Relaxed surfaces of Mg3Sb2 (P2/m)

Miller indices refer to the conventional cell with roughly a = 8.1 Å, b = 4.6 Å, c = 23.4 Å, beta = 105.3°. A slab's termination, or an adsorbate's site, needn't be the most stable one. Unless it was free, the lattice is the bulk crystal's, which may come from another functional.

A (001) slab (36 Mg and 24 Sb atoms), relaxed in r2SCAN:
60
Lattice="8.1232 0 0 0 9.2341 0 0 0 36.8464" pbc="T T F"
Mg 0.018 -0.001 8.102
Mg 4.019 6.922 8.175
Sb 6.862 2.315 8.664
Sb 6.74 6.935 8.715
Sb 2.786 4.622 8.886
Sb 2.669 9.214 8.914
Mg 5.418 0.151 9.73
Mg 5.484 4.488 9.664
Mg 1.358 2.427 9.763
Mg 1.293 6.792 9.888
Mg 6.901 2.274 11.619
Mg 6.737 6.958 11.706
Mg 2.894 4.675 11.816
Mg 2.791 9.18 11.872
Sb 5.504 0.047 12.624
Sb 5.59 4.572 12.58
Sb 1.436 2.321 12.682
Sb 1.309 6.913 12.757
Mg 0.053 0.043 13.829
Mg 0.081 4.571 13.849
Mg 5.056 4.593 15.342
Mg 5.037 0.011 15.377
Sb 3.701 2.31 16.438
Sb 3.707 6.913 16.389
Sb 7.676 0.007 16.609
Sb 7.679 4.6 16.63
Mg 2.268 4.62 17.301
Mg 2.266 9.22 17.286
Mg 6.367 2.303 17.544
Mg 6.38 6.92 17.498
Mg 3.729 2.303 19.348
Mg 3.743 6.92 19.302
Mg 7.841 0.003 19.546
Mg 7.844 4.603 19.56
Sb 2.434 4.624 20.237
Sb 2.431 9.217 20.217
Sb 6.408 6.927 20.408
Sb 6.402 2.295 20.458
Mg 5.073 4.628 21.47
Mg 5.054 9.21 21.504
Mg 1.934 4.66 23.017
Mg 1.905 9.188 22.997
Sb 0.677 2.296 24.09
Sb 4.605 4.664 24.222
Sb 0.55 6.938 24.164
Sb 4.52 9.189 24.266
Mg 7.216 0.058 25.03
Mg 7.319 4.563 24.974
Mg 3.372 2.341 25.141
Mg 3.209 6.891 25.228
Mg 0.693 2.175 26.959
Mg 4.691 4.768 27.116
Mg 0.629 7.044 27.084
Mg 4.626 9.105 27.183
Sb 7.441 4.597 27.932
Sb 7.324 0.005 27.96
Sb 3.37 2.318 28.132
Sb 3.247 6.932 28.182
Mg 6.09 2.305 28.671
Mg 1.968 4.616 28.744

A (001) slab (18 Mg and 12 Sb atoms), relaxed in r2SCAN with the first 16 atoms held:
30
Lattice="4.6171 0 0 0 8.1232 0 0 0 35.3076" pbc="T T F"
Sb 0 0.443 12.027
Sb 2.309 4.422 12.22
Mg 0 3.082 13.272
Mg 0 8.053 14.811
Sb 2.309 6.75 15.943
Sb 0 2.588 16.024
Mg 0 5.288 16.823
Mg 2.309 1.314 16.957
Mg 2.309 6.779 18.846
Mg 0 2.685 18.923
Sb 0 5.385 19.761
Sb 2.309 1.339 19.887
Mg 0 0 21.479
Mg 2.309 4.062 21.479
Sb 2.309 6.784 23.072
Sb 0 2.738 23.198
Mg 0 3.196 7.566
Sb 2.309 1.755 8.158
Sb 0 5.779 8.352
Mg 0 0.277 9.102
Mg 2.309 4.534 9.347
Mg 2.309 1.778 11.128
Mg 0 5.832 11.281
Mg 2.309 1.319 24.09
Mg 0 5.465 24.102
Mg 2.309 6.653 25.984
Mg 0 2.854 26.113
Sb 2.309 1.346 27.034
Sb 0 5.442 27.035
Mg 0 8.063 27.695

A (100) slab (72 Mg and 48 Sb atoms), relaxed in r2SCAN:
120
Lattice="9.2341 0 0 0 23.3474 0 0 0 30.0762" pbc="T T F"
Mg 4.676 3.556 7.509
Mg 9.176 3.556 7.509
Sb 4.637 0.88 8.09
Sb 9.214 0.88 8.09
Mg 6.926 22.784 8.101
Sb 2.309 4.846 8.222
Sb 6.926 5.04 8.254
Mg 0.001 11.823 8.425
Mg 4.616 11.823 8.425
Sb 0.007 9.158 8.941
Sb 4.61 9.158 8.941
Mg 2.309 1.94 9.191
Mg 0.051 6.428 9.241
Mg 4.566 6.428 9.241
Sb 2.309 13.193 9.17
Sb 6.926 13.201 9.161
Mg 6.926 2.236 9.256
Mg 0.079 20.039 9.615
Mg 4.538 20.039 9.615
Sb 0.049 17.34 10.008
Sb 4.568 17.34 10.008
Mg 2.309 10.298 10.076
Mg 6.926 10.285 10.063
Mg 0.01 14.616 10.258
Mg 4.607 14.616 10.258
Sb 6.926 21.25 10.363
Sb 2.309 21.428 10.394
Mg 0.031 0.1 11.094
Mg 4.586 0.1 11.094
Mg 2.309 4.655 11.135
Mg 6.926 18.358 11.085
Mg 6.926 4.75 11.203
Mg 2.309 18.497 11.213
Mg 0.001 8.773 11.84
Mg 4.616 8.773 11.84
Sb 2.309 1.906 12.035
Sb 6.926 1.914 12.071
Sb 0.032 5.957 12.101
Sb 4.585 5.957 12.101
Mg 2.309 12.84 12.112
Mg 6.926 12.841 12.097
Sb 6.926 10.092 12.946
Mg 0.019 16.921 12.904
Mg 4.598 16.921 12.904
Sb 2.309 10.088 12.961
Mg 0.007 3.208 13.058
Mg 4.61 3.208 13.058
Sb 4.62 14.075 13.119
Sb 9.232 14.075 13.119
Mg 2.309 21.051 13.207
Mg 6.926 21.074 13.227
Sb 6.926 18.299 13.971
Mg 4.62 11.303 14.132
Mg 9.232 11.303 14.132
Sb 2.309 18.27 14.076
Sb 4.624 22.385 14.216
Sb 9.227 22.385 14.216
Mg 0.013 5.935 14.942
Mg 4.604 5.935 14.942
Mg 2.309 1.054 15.021
Mg 6.926 1.081 15.055
Mg 4.63 19.548 15.134
Mg 9.221 19.548 15.134
Sb 0.007 3.098 15.86
Sb 4.61 3.098 15.86
Mg 0.002 14.179 15.945
Mg 4.615 14.179 15.945
Sb 6.926 7.213 16
Sb 2.309 7.183 16.105
Mg 2.309 4.409 16.849
Mg 6.926 4.431 16.87
Sb 0.003 11.407 16.957
Sb 4.615 11.407 16.957
Mg 4.624 22.275 17.018
Mg 9.227 22.275 17.018
Sb 2.309 15.39 17.13
Sb 6.926 15.394 17.115
Mg 4.636 8.561 17.173
Mg 9.215 8.561 17.173
Sb 2.309 0.221 18.005
Sb 6.926 0.229 18.041
Mg 2.309 12.642 17.979
Mg 6.926 12.643 17.964
Sb 4.649 19.526 17.975
Sb 9.202 19.526 17.975
Mg 4.619 16.71 18.236
Mg 9.233 16.71 18.236
Mg 6.926 6.986 18.863
Mg 2.309 20.732 18.873
Mg 6.926 20.827 18.942
Mg 4.648 2.035 18.982
Mg 9.203 2.035 18.982
Mg 2.309 7.124 18.991
Sb 6.926 4.055 19.682
Sb 2.309 4.232 19.714
Mg 4.627 10.866 19.818
Mg 9.224 10.866 19.818
Mg 2.309 15.198 20.013
Mg 6.926 15.184 20
Sb 4.667 8.143 20.068
Sb 9.185 8.143 20.068
Mg 4.696 5.443 20.461
Mg 9.155 5.443 20.461
Mg 4.668 19.055 20.836
Mg 9.183 19.055 20.836
Mg 2.309 23.246 20.821
Mg 6.926 0.195 20.886
Sb 2.309 12.282 20.915
Sb 6.926 12.29 20.906
Sb 4.624 16.324 21.136
Sb 9.227 16.324 21.136
Mg 4.619 13.659 21.651
Mg 9.233 13.659 21.651
Sb 2.309 20.443 21.822
Sb 6.926 20.637 21.854
Sb 0.02 1.255 21.987
Sb 4.597 1.255 21.987
Mg 2.309 2.699 21.976
Mg 0.059 21.927 22.567
Mg 4.558 21.927 22.567

A (101) slab (36 Mg and 24 Sb atoms), relaxed in r2SCAN with the first 24 atoms held:
60
Lattice="4.6171 0 0 0 26.6606 0 0 0 28.473" pbc="T T F"
Mg 2.309 24.488 11.493
Mg 0 16.719 11.686
Sb 0 26.648 11.692
Mg 2.309 12.629 12.123
Sb 2.309 18.373 12.182
Mg 2.309 1.506 12.38
Sb 0 14.092 12.742
Mg 0 19.898 12.947
Mg 0 8.583 13.139
Mg 2.309 4.524 13.615
Sb 2.309 10.189 13.708
Mg 0 23.065 14.024
Sb 0 5.994 14.194
Mg 0 11.701 14.449
Sb 2.309 24.599 14.645
Mg 0 0 14.924
Sb 2.309 2.062 15.204
Mg 0 14.959 15.399
Sb 0 20.667 15.655
Mg 0 3.596 15.825
Sb 2.309 16.472 16.141
Mg 2.309 22.137 16.233
Mg 0 18.078 16.71
Mg 0 6.763 16.902
Mg 0 18.876 7.58
Sb 2.309 20.405 7.793
Mg 0 22.424 8.468
Sb 2.309 24.432 8.454
Sb 0 16.346 8.714
Mg 0 10.576 8.921
Mg 0 25.682 9.055
Sb 2.309 12.099 9.224
Mg 2.309 17.733 9.413
Mg 0 13.829 9.805
Sb 0 8.163 10.191
Mg 0 2.435 10.367
Mg 2.309 20.775 10.625
Sb 2.309 3.963 10.732
Mg 2.309 9.566 10.925
Mg 0 5.678 11.291
Sb 0 22.307 11.381
Sb 0 12.577 17.141
Mg 2.309 25.271 17.391
Sb 2.309 8.195 17.808
Mg 2.309 14.065 17.768
Mg 2.309 2.051 18.091
Sb 0 0.107 18.192
Mg 0 10.004 18.411
Mg 0 21.055 18.55
Sb 0 4.157 18.585
Mg 2.309 5.658 18.94
Mg 2.309 17.136 18.926
Sb 2.309 22.799 19.089
Mg 0 24.321 19.448
Sb 0 18.553 19.636
Mg 0 12.868 20.117
Mg 2.309 9.257 20.498
Sb 2.309 14.628 20.648
Mg 0 16.152 20.934
Sb 0 10.377 21.272
